Relaxed structures from a DFT study of one Sr atom on free-standing pristine monolayer 1T-TiS2

They can include metastable forms and reference structures, such as a clean host or a free molecule. Learned potentials proposed many of the starting structures, and made any amorphous part.

A slab (S32SrTi16, net moment 1 μB), relaxed in r2SCAN+rVV10:
49
Lattice="13.645 0 0 -6.8225 11.8169 0 0 0 17" pbc="T T F"
S 0.868 2.471 6.18
S 4.286 2.474 6.173
S 7.654 2.476 6.173
S 11.074 2.472 6.18
S -0.852 5.422 6.19
S 2.562 5.416 6.189
S 5.972 5.395 6.173
S 9.379 5.417 6.19
S -2.555 8.37 6.192
S 0.85 8.37 6.19
S 4.266 8.356 6.181
S 7.677 8.355 6.179
S -4.248 11.332 6.179
S -0.853 11.329 6.189
S 2.545 11.334 6.179
S 5.972 11.325 6.204
Ti -0.856 1.542 7.516
Ti -5.923 10.314 7.521
Ti 4.209 10.317 7.515
Ti 2.631 1.524 7.561
Ti 5.965 1.48 7.622
Ti 9.298 1.526 7.557
Ti 4.258 4.435 7.619
Ti 7.675 4.438 7.621
Ti -2.569 4.457 7.594
Ti 0.857 4.457 7.595
Ti 5.966 7.299 7.563
Ti -4.254 7.377 7.594
Ti -0.857 7.389 7.593
Ti 2.542 7.376 7.593
Ti -2.543 10.341 7.594
Ti 0.826 10.338 7.594
S 0.897 0.524 8.996
S 4.261 0.501 9.015
S 7.671 0.502 9.014
S 11.039 0.522 8.993
S -0.857 3.442 9.005
S 9.372 3.449 9.014
S 2.559 3.451 9.014
S 5.965 3.451 9.025
S -2.563 6.405 9.02
S 0.849 6.405 9.018
S 4.261 6.401 9.014
S 7.669 6.401 9.015
S 5.966 9.305 8.996
S -4.274 9.363 9.009
S -0.856 9.36 9.02
S 2.562 9.364 9.004
Sr 5.969 11.327 10.827

A slab (S32SrTi16, net moment 1 μB), relaxed in r2SCAN+rVV10:
49
Lattice="13.645 0 0 -6.8225 11.8169 0 0 0 17" pbc="T T F"
S 0.806 2.49 6.178
S 4.244 2.488 6.182
S 7.662 2.493 6.171
S 11.032 2.495 6.171
S -0.888 5.435 6.188
S 2.526 5.439 6.189
S 5.939 5.434 6.189
S 9.349 5.414 6.173
S -2.591 8.375 6.18
S 0.821 8.389 6.189
S 4.228 8.387 6.189
S 7.643 8.374 6.183
S -4.296 11.344 6.204
S 2.524 11.347 6.187
S -0.872 11.351 6.178
S 5.923 11.353 6.178
Ti 2.518 1.559 7.517
Ti -2.55 10.337 7.523
Ti 7.583 10.332 7.515
Ti 6.011 1.54 7.563
Ti 9.342 1.496 7.618
Ti 12.673 1.545 7.557
Ti 0.808 4.476 7.591
Ti 4.234 4.469 7.594
Ti 7.636 4.453 7.62
Ti 11.05 4.456 7.618
Ti 9.345 7.32 7.562
Ti -0.877 7.397 7.593
Ti 2.521 7.406 7.59
Ti 5.918 7.391 7.597
Ti 0.832 10.356 7.593
Ti 4.201 10.356 7.591
S 0.77 0.538 8.992
S 4.274 0.541 8.998
S 7.639 0.517 9.014
S 11.045 0.518 9.013
S -0.897 3.467 9.012
S 2.519 3.46 9.005
S 5.936 3.468 9.015
S 9.342 3.468 9.023
S -2.599 6.419 9.014
S 0.814 6.422 9.018
S 4.224 6.423 9.018
S 7.638 6.419 9.014
S -4.301 9.321 8.998
S -0.897 9.381 9.008
S 2.52 9.377 9.018
S 5.937 9.382 9.005
Sr -4.299 11.344 10.829

A slab (S32SrTi16, net moment 0.9 μB), relaxed in r2SCAN+rVV10:
49
Lattice="13.645 0 0 -6.8225 11.8169 0 0 0 17" pbc="T T F"
S 7.676 8.338 6.134
S -4.24 11.334 6.135
S 5.943 11.336 6.136
S 0.851 2.458 6.162
S 4.294 2.467 6.166
S 7.674 2.459 6.2
S 11.051 2.469 6.166
S -0.862 5.409 6.158
S 2.563 5.409 6.157
S 5.978 5.381 6.166
S 9.371 5.382 6.167
S -2.56 8.367 6.163
S 0.85 8.377 6.157
S 4.262 8.367 6.163
S -0.832 11.345 6.166
S 2.531 11.347 6.165
Ti 7.667 10.336 7.387
Ti 2.608 1.526 7.529
Ti 12.729 1.53 7.526
Ti 5.948 7.309 7.528
Ti 9.391 7.311 7.531
Ti -2.495 10.366 7.531
Ti 4.182 10.366 7.525
Ti 5.988 1.489 7.626
Ti 9.351 1.49 7.626
Ti -2.558 4.436 7.592
Ti 0.846 4.444 7.552
Ti 4.25 4.433 7.59
Ti 7.67 4.405 7.627
Ti -0.851 7.382 7.552
Ti 2.544 7.381 7.551
Ti 0.843 10.33 7.591
S 0.847 0.509 8.946
S -4.256 9.346 8.95
S 5.95 9.346 8.945
S 4.246 0.486 8.992
S 7.667 0.485 9.029
S 11.091 0.485 8.989
S -0.857 3.444 8.985
S 2.548 3.445 8.984
S 5.954 3.451 9.027
S 9.381 3.451 9.03
S -2.565 6.405 8.987
S 0.846 6.401 8.977
S 4.256 6.405 8.983
S 7.668 6.414 8.991
S -0.863 9.353 8.987
S 2.555 9.354 8.984
Sr 7.665 10.342 10.866
